Relaxed structures: Pnma SnSe(100) on I222 Ag2BaSnSe4(010)

6 cells of SnSe(100) on 2 of Ag2BaSnSe4(010), with [010] along [001]; the film is strained by +3.3% and +1.5% in the plane and −1.4% along its normal. The learned potential PET-MAD placed the film on the substrate, for up to three pairs of terminations. DFT then relaxed up to 6 Å on each side of the interface, with the rest of the substrate held and the rest of the film rigid, and the same atoms of each slab alone.

The interface (24 Ag, 12 Ba, 96 Se and 60 Sn atoms), relaxed in r2SCAN+rVV10:
192
Lattice="0 8.3494 0 -14.2779 0 0 0 0 60.48" pbc="T T F"
Se -8.528 1.61 7.817
Se -1.389 1.61 7.817
Se -12.883 6.733 7.824
Se -5.744 6.733 7.824
Sn -14.273 0.002 9.183
Sn -7.134 0.002 9.183
Ag -10.54 1.453 9.358
Ag -3.401 1.453 9.358
Ag -10.865 6.893 9.356
Ag -3.726 6.893 9.356
Ba -7.138 4.172 9.469
Ba 0.001 4.172 9.469
Se -12.731 1.433 10.68
Se -5.592 1.433 10.68
Se -8.678 6.924 10.685
Se -1.539 6.924 10.685
Se -9.234 2.707 11.64
Se -2.095 2.707 11.64
Se -12.181 5.639 11.639
Se -5.042 5.639 11.639
Ba -10.708 0 13.095
Ba -3.57 0 13.095
Ag -7.139 2.683 13.095
Ag 0 2.683 13.095
Sn -10.708 4.175 13.095
Sn -3.57 4.175 13.095
Ag -7.139 5.667 13.095
Ag 0 5.667 13.095
Se -12.173 2.722 14.574
Se -5.034 2.722 14.574
Se -9.244 5.627 14.574
Se -2.105 5.627 14.574
Se -8.604 1.453 15.356
Se -1.465 1.453 15.356
Se -12.813 6.897 15.356
Se -5.674 6.897 15.356
Sn -7.139 0 16.835
Sn 0 0 16.835
Ag -10.708 1.492 16.835
Ag -3.57 1.492 16.835
Ba -7.139 4.175 16.835
Ba 0 4.175 16.835
Ag -10.708 6.858 16.835
Ag -3.57 6.858 16.835
Se -12.813 1.453 18.313
Se -5.674 1.453 18.313
Se -8.604 6.897 18.313
Se -1.465 6.897 18.313
Se -9.244 2.722 19.095
Se -2.105 2.722 19.095
Se -12.173 5.627 19.095
Se -5.034 5.627 19.095
Ba -10.708 0 20.574
Ba -3.57 0 20.574
Ag -7.139 2.683 20.574
Ag 0 2.683 20.574
Sn -10.708 4.175 20.574
Sn -3.57 4.175 20.574
Ag -7.139 5.667 20.574
Ag 0 5.667 20.574
Se -12.173 2.722 22.052
Se -5.034 2.722 22.052
Se -9.244 5.627 22.052
Se -2.105 5.627 22.052
Se -8.604 1.453 22.834
Se -1.465 1.453 22.834
Se -12.813 6.897 22.834
Se -5.674 6.897 22.834
Sn 0.001 -0.001 24.302
Ag -10.674 1.485 24.341
Ag -3.55 1.498 24.32
Ba -14.276 4.171 24.321
Ba -7.138 4.172 24.344
Ag -10.73 6.843 24.329
Ag -3.598 6.857 24.327
Sn -7.14 8.348 24.308
Se -12.793 1.441 25.769
Se -5.654 1.45 25.77
Se -8.618 6.892 25.775
Se -1.482 6.893 25.757
Se -9.161 2.676 26.741
Se -2.016 2.756 26.712
Se -12.26 5.59 26.704
Se -5.12 5.648 26.764
Ba -3.527 0.013 27.975
Ba -10.734 8.304 28.008
Ag -14.149 2.714 28.071
Ag -6.991 2.734 28.073
Ag -7.292 5.606 28.092
Ag -0.126 5.622 28.068
Sn -10.744 4.117 28.182
Sn -3.529 4.216 28.207
Se -4.931 2.58 29.539
Se -12.145 2.55 29.6
Se -9.336 5.687 29.579
Se -2.127 5.809 29.597
Sn -0.843 3.531 32.475
Sn -0.839 7.729 32.523
Sn -10.319 3.627 32.572
Sn -5.676 3.569 32.619
Sn -5.61 7.721 32.562
Sn -10.301 7.753 32.571
Se -13.305 5.636 32.746
Se -13.283 1.447 32.83
Se -8.499 1.499 32.813
Se -3.812 1.474 32.854
Se -3.81 5.635 32.866
Se -8.479 5.694 32.964
Se -10.931 3.562 35.232
Se -1.388 3.555 35.158
Se -10.934 7.736 35.198
Se -1.398 7.716 35.176
Se -6.14 7.755 35.218
Se -6.149 3.561 35.325
Sn -12.749 1.474 35.525
Sn -7.97 1.488 35.535
Sn -3.211 1.47 35.52
Sn -12.767 5.639 35.462
Sn -3.215 5.625 35.534
Sn -7.949 5.666 35.639
Sn -13.927 3.568 38.163
Sn -9.168 3.568 38.163
Sn -4.408 3.568 38.163
Sn -13.927 7.743 38.163
Sn -9.168 7.743 38.163
Sn -4.408 7.743 38.163
Se -10.969 1.471 38.512
Se -6.209 1.471 38.512
Se -1.45 1.471 38.512
Se -10.969 5.645 38.512
Se -6.209 5.645 38.512
Se -1.45 5.645 38.512
Se -13.348 3.559 40.868
Se -8.589 3.559 40.868
Se -3.829 3.559 40.868
Se -13.348 7.733 40.868
Se -8.589 7.733 40.868
Se -3.829 7.733 40.868
Sn -11.549 1.48 41.218
Sn -6.789 1.48 41.218
Sn -2.03 1.48 41.218
Sn -11.549 5.654 41.218
Sn -6.789 5.654 41.218
Sn -2.03 5.654 41.218
Sn -10.3 3.567 43.829
Sn -5.541 3.567 43.829
Sn -0.781 3.567 43.829
Sn -10.3 7.741 43.829
Sn -5.541 7.741 43.829
Sn -0.781 7.741 43.829
Se -13.258 1.491 44.178
Se -8.499 1.491 44.178
Se -3.739 1.491 44.178
Se -13.258 5.666 44.178
Se -8.499 5.666 44.178
Se -3.739 5.666 44.178
Se -10.878 3.579 46.533
Se -6.119 3.579 46.533
Se -1.359 3.579 46.533
Se -10.878 7.754 46.533
Se -6.119 7.754 46.533
Se -1.359 7.754 46.533
Sn -12.68 1.478 46.882
Sn -7.92 1.478 46.882
Sn -3.161 1.478 46.882
Sn -12.68 5.653 46.882
Sn -7.92 5.653 46.882
Sn -3.161 5.653 46.882
Sn -13.885 3.571 49.601
Sn -9.125 3.571 49.601
Sn -4.366 3.571 49.601
Sn -13.885 7.745 49.601
Sn -9.125 7.745 49.601
Sn -4.366 7.745 49.601
Se -10.951 1.486 49.9
Se -6.192 1.486 49.9
Se -1.432 1.486 49.9
Se -10.951 5.66 49.9
Se -6.192 5.66 49.9
Se -1.432 5.66 49.9
Se -13.327 3.573 52.277
Se -8.567 3.573 52.277
Se -3.808 3.573 52.277
Se -13.327 7.747 52.277
Se -8.567 7.747 52.277
Se -3.808 7.747 52.277
Sn -11.493 1.486 52.572
Sn -6.734 1.486 52.572
Sn -1.975 1.486 52.572
Sn -11.493 5.66 52.572
Sn -6.734 5.66 52.572
Sn -1.975 5.66 52.572

The strained slab of Pnma SnSe(100) alone (48 Se and 48 Sn atoms), relaxed in r2SCAN+rVV10:
96
Lattice="0 8.3494 0 -14.2779 0 0 0 0 33.6" pbc="T T F"
Sn -10.379 3.545 6.793
Sn -5.619 3.545 6.793
Sn -0.86 3.545 6.793
Sn -10.379 7.72 6.793
Sn -5.619 7.72 6.793
Sn -0.86 7.72 6.793
Se -13.312 1.458 7.077
Se -8.553 1.458 7.077
Se -3.794 1.458 7.077
Se -13.312 5.633 7.077
Se -8.553 5.633 7.077
Se -3.794 5.633 7.077
Se -10.931 3.547 9.451
Se -6.171 3.547 9.451
Se -1.412 3.547 9.451
Se -10.931 7.721 9.451
Se -6.171 7.721 9.451
Se -1.412 7.721 9.451
Sn -12.756 1.46 9.759
Sn -7.997 1.46 9.759
Sn -3.238 1.46 9.759
Sn -12.756 5.635 9.759
Sn -7.997 5.635 9.759
Sn -3.238 5.635 9.759
Sn -13.954 3.555 12.438
Sn -9.194 3.555 12.438
Sn -4.435 3.555 12.438
Sn -13.954 7.73 12.438
Sn -9.194 7.73 12.438
Sn -4.435 7.73 12.438
Se -10.995 1.458 12.787
Se -6.236 1.458 12.787
Se -1.477 1.458 12.787
Se -10.995 5.633 12.787
Se -6.236 5.633 12.787
Se -1.477 5.633 12.787
Se -13.375 3.546 15.143
Se -8.615 3.546 15.143
Se -3.856 3.546 15.143
Se -13.375 7.72 15.143
Se -8.615 7.72 15.143
Se -3.856 7.72 15.143
Sn -11.575 1.467 15.493
Sn -6.816 1.467 15.493
Sn -2.057 1.467 15.493
Sn -11.575 5.641 15.493
Sn -6.816 5.641 15.493
Sn -2.057 5.641 15.493
Sn -10.327 3.554 18.104
Sn -5.567 3.554 18.104
Sn -0.808 3.554 18.104
Sn -10.327 7.728 18.104
Sn -5.567 7.728 18.104
Sn -0.808 7.728 18.104
Se -13.285 1.478 18.453
Se -8.525 1.478 18.453
Se -3.766 1.478 18.453
Se -13.285 5.653 18.453
Se -8.525 5.653 18.453
Se -3.766 5.653 18.453
Se -10.905 3.566 20.808
Se -6.145 3.566 20.808
Se -1.386 3.566 20.808
Se -10.905 7.741 20.808
Se -6.145 7.741 20.808
Se -1.386 7.741 20.808
Sn -12.706 1.466 21.157
Sn -7.947 1.466 21.157
Sn -3.188 1.466 21.157
Sn -12.706 5.64 21.157
Sn -7.947 5.64 21.157
Sn -3.188 5.64 21.157
Sn -13.911 3.558 23.876
Sn -9.152 3.558 23.876
Sn -4.393 3.558 23.876
Sn -13.911 7.732 23.876
Sn -9.152 7.732 23.876
Sn -4.393 7.732 23.876
Se -10.978 1.473 24.175
Se -6.218 1.473 24.175
Se -1.459 1.473 24.175
Se -10.978 5.647 24.175
Se -6.218 5.647 24.175
Se -1.459 5.647 24.175
Se -13.353 3.56 26.552
Se -8.594 3.56 26.552
Se -3.835 3.56 26.552
Se -13.353 7.734 26.552
Se -8.594 7.734 26.552
Se -3.835 7.734 26.552
Sn -11.52 1.473 26.847
Sn -6.761 1.473 26.847
Sn -2.001 1.473 26.847
Sn -11.52 5.647 26.847
Sn -6.761 5.647 26.847
Sn -2.001 5.647 26.847
